Relaxed surfaces of Ra3Sn (Pnma)

Miller indices refer to the conventional cell with roughly a = 9.3 Å, b = 12.1 Å, c = 8.1 Å. A slab's termination, or an adsorbate's site, needn't be the most stable one. Unless it was free, the lattice is the bulk crystal's, which may come from another functional.

A (010) slab (12 Ra and 4 Sn atoms), relaxed in r2SCAN:
16
Lattice="8.1529 0 0 0 9.1383 0 0 0 26.4542" pbc="T T F"
Ra 2.471 1.641 8.064
Ra 1.606 6.21 8.064
Ra 7.046 0.322 10.008
Ra 5.183 4.891 10.008
Sn 0.404 3.635 10.298
Sn 3.672 8.205 10.298
Ra 2.544 1.64 12.552
Ra 1.532 6.209 12.552
Ra 6.621 2.929 13.903
Ra 5.609 7.498 13.903
Sn 4.481 0.934 16.156
Sn 7.749 5.503 16.156
Ra 2.97 4.247 16.447
Ra 1.107 8.816 16.447
Ra 6.547 2.928 18.391
Ra 5.682 7.497 18.391
